Relaxed surfaces of Be3ZnPo4 (P-43m)

Miller indices refer to the conventional cell with roughly a = 6.0 Å. A slab's termination, or an adsorbate's site, needn't be the most stable one. Unless it was free, the lattice is the bulk crystal's, which may come from another functional.

A (110) slab (9 Be, 12 Po and 3 Zn atoms), relaxed in r2SCAN with the first 8 atoms held:
24
Lattice="5.9887 0 0 0 8.4693 0 0 0 24.9659" pbc="T T F"
Zn 0 0 11.385
Po 4.435 2.197 11.385
Be 0 4.235 11.385
Po 4.435 6.273 11.385
Po 1.553 4.235 13.423
Be 2.994 2.117 13.502
Be 2.994 6.352 13.502
Po 1.553 0 13.581
Po 4.298 2.002 7.018
Po 4.298 6.467 7.018
Be 5.556 0 7.736
Zn 5.563 4.235 7.65
Po 1.575 0 9.186
Be 3.032 2.118 9.221
Be 3.032 6.351 9.221
Po 1.59 4.235 9.362
Po 4.475 2.051 15.583
Po 4.475 6.418 15.583
Be 0.012 0 15.657
Zn 0.112 4.235 15.748
Be 2.586 2.091 17.185
Be 2.586 6.378 17.185
Po 1.359 0 17.825
Po 1.602 4.235 18.024

A (100) slab (9 Be, 12 Po and 3 Zn atoms), relaxed in r2SCAN:
24
Lattice="5.9887 0 0 0 5.9887 0 0 0 32.2662" pbc="T T F"
Po 4.518 1.743 8.507
Po 1.471 4.245 8.507
Be 2.994 0 8.619
Zn 0 0 10.06
Be 2.994 2.994 10.194
Po 1.538 1.531 11.705
Po 4.451 4.458 11.705
Be 2.994 0 13.145
Be 0 2.994 13.143
Po 4.432 1.558 14.583
Po 1.556 4.43 14.583
Zn 0 0 16.133
Be 2.994 2.994 16.133
Po 1.558 1.556 17.683
Po 4.43 4.432 17.683
Be 2.994 0 19.124
Be 0 2.994 19.121
Po 4.458 1.538 20.561
Po 1.531 4.451 20.561
Be 2.994 2.994 22.072
Zn 0 0 22.207
Be 0 2.994 23.647
Po 1.743 1.471 23.759
Po 4.245 4.518 23.759

A (331) slab (24 Be, 32 Po and 8 Zn atoms), relaxed in r2SCAN with the first 27 atoms held:
64
Lattice="8.4693 0 0 4.2347 18.4585 0 0 0 24.3251" pbc="T T F"
Po 2.197 2.374 9.949
Po 6.273 2.374 9.949
Po 4.235 11.694 10.052
Be 4.235 3.886 10.306
Zn 8.469 3.886 10.306
Be 6.352 13.115 10.306
Be 10.587 13.115 10.306
Po 2.197 8.203 11.323
Po 6.273 8.203 11.323
Po 8.469 17.56 11.272
Po 4.235 17.523 11.426
Be 2.117 0.486 11.679
Be 6.352 0.486 11.679
Be 4.235 9.715 11.679
Zn 8.469 9.715 11.679
Po 4.235 4.93 12.646
Po 6.273 14.032 12.697
Po 10.666 14.032 12.697
Po 8.469 4.894 12.8
Be 2.117 6.315 13.053
Be 6.352 6.315 13.053
Be 4.235 15.544 13.053
Zn 8.469 15.544 13.053
Po 4.235 10.759 14.02
Po 2.038 1.403 14.071
Po 6.431 1.403 14.071
Po 8.469 10.723 14.174
Po 8.469 0.009 7.042
Po 6.48 8.969 7.118
Po 10.458 8.968 7.118
Po 8.469 18.206 7.174
Be 2.14 0.78 8.023
Be 6.331 0.78 8.023
Zn 4.235 10.015 7.962
Be 8.469 10.021 8.095
Po 4.235 5.688 8.547
Po 8.47 5.779 8.456
Po 6.441 14.853 8.523
Po 10.499 14.852 8.523
Zn 4.235 16.355 8.827
Be 2.121 7.085 8.878
Be 6.35 7.085 8.878
Be 8.47 16.284 8.905
Po 8.469 11.736 9.933
Be 8.469 2.925 14.486
Zn 4.235 2.988 14.538
Be 6.341 12.179 14.477
Be 10.598 12.179 14.477
Be 6.357 17.755 15.246
Be 10.584 17.755 15.247
Be 8.47 8.539 15.252
Zn 4.235 8.56 15.377
Po 4.236 16.528 15.512
Po 2.016 7.161 15.573
Po 6.454 7.161 15.574
Po 8.47 16.611 15.852
Be 8.47 14.22 16.541
Be 2.084 4.921 16.654
Be 6.387 4.921 16.654
Zn 4.235 14.135 16.673
Po 8.47 3.611 16.976
Po 6.489 12.834 16.962
Po 10.451 12.834 16.961
Po 4.235 3.816 17.192

A (210) slab (12 Be, 16 Po and 4 Zn atoms), relaxed in r2SCAN with the first 14 atoms held:
32
Lattice="5.9887 0 0 0 13.3912 0 0 0 26.3521" pbc="T T F"
Zn 0 2.678 11.167
Be 2.994 9.374 11.167
Po 1.553 11.408 11.762
Po 4.435 4.762 11.862
Be 2.994 0 12.506
Be 0 6.696 12.506
Po 4.435 8.629 13.151
Po 1.553 1.984 13.251
Be 2.994 4.017 13.846
Zn 0 10.713 13.846
Po 1.553 6.051 14.44
Po 4.435 12.797 14.54
Be 0 1.339 15.185
Be 2.994 8.035 15.185
Po 1.24 12.876 7.816
Po 1.455 3.516 8.971
Be 2.416 1.269 9.109
Po 4.472 9.932 9.134
Be 2.65 11.467 9.14
Be 5.824 11.989 9.786
Be 2.541 5.275 10.356
Po 4.384 0.6 10.514
Po 1.374 7.442 10.451
Po 4.347 3.18 15.883
Po 1.507 10.026 15.949
Zn 5.552 5.495 16.077
Be 2.906 12.128 16.542
Po 1.674 0.914 17.156
Po 4.217 7.389 17.347
Be 5.443 9.497 17.286
Zn 5.875 12.822 18.129
Po 4.095 11.109 18.654

A (110) slab (18 Be, 24 Po and 6 Zn atoms), relaxed in r2SCAN:
48
Lattice="8.4693 0 0 0 11.9774 0 0 0 27.1625" pbc="T T F"
Po 0 10.355 6.966
Po 4.235 10.601 7.147
Be 2.144 9.445 7.764
Be 6.325 9.445 7.764
Zn 0 0.056 9.217
Po 2.215 1.577 9.175
Po 6.255 1.577 9.175
Be 4.235 0.067 9.335
Po 2.202 7.502 9.359
Po 6.267 7.502 9.359
Zn 0 6.125 9.844
Be 4.235 6.23 9.915
Be 2.11 2.761 11.344
Be 6.359 2.761 11.344
Po 4.235 4.267 11.361
Po 4.235 10.363 11.369
Po 0 10.397 11.471
Po 0 4.23 11.617
Be 2.106 8.969 11.569
Be 6.363 8.969 11.569
Be 0 11.88 13.538
Po 2.044 1.449 13.564
Po 6.426 1.449 13.564
Be 0 5.891 13.625
Zn 4.235 5.861 13.566
Po 2.044 7.437 13.599
Po 6.426 7.437 13.599
Zn 4.235 11.85 13.597
Po 0 10.218 15.545
Be 2.106 2.98 15.594
Be 6.363 2.98 15.594
Po 0 4.408 15.691
Po 4.235 4.375 15.793
Be 2.11 8.75 15.819
Be 6.359 8.75 15.819
Po 4.235 10.256 15.802
Be 4.235 0.241 17.248
Zn 0 0.136 17.319
Po 2.202 1.513 17.803
Po 6.267 1.513 17.803
Be 4.235 6.055 17.828
Zn 0 6.045 17.946
Po 2.215 7.566 17.987
Po 6.255 7.566 17.987
Be 2.144 3.456 19.399
Be 6.325 3.456 19.399
Po 4.235 4.612 20.016
Po 0 4.366 20.196
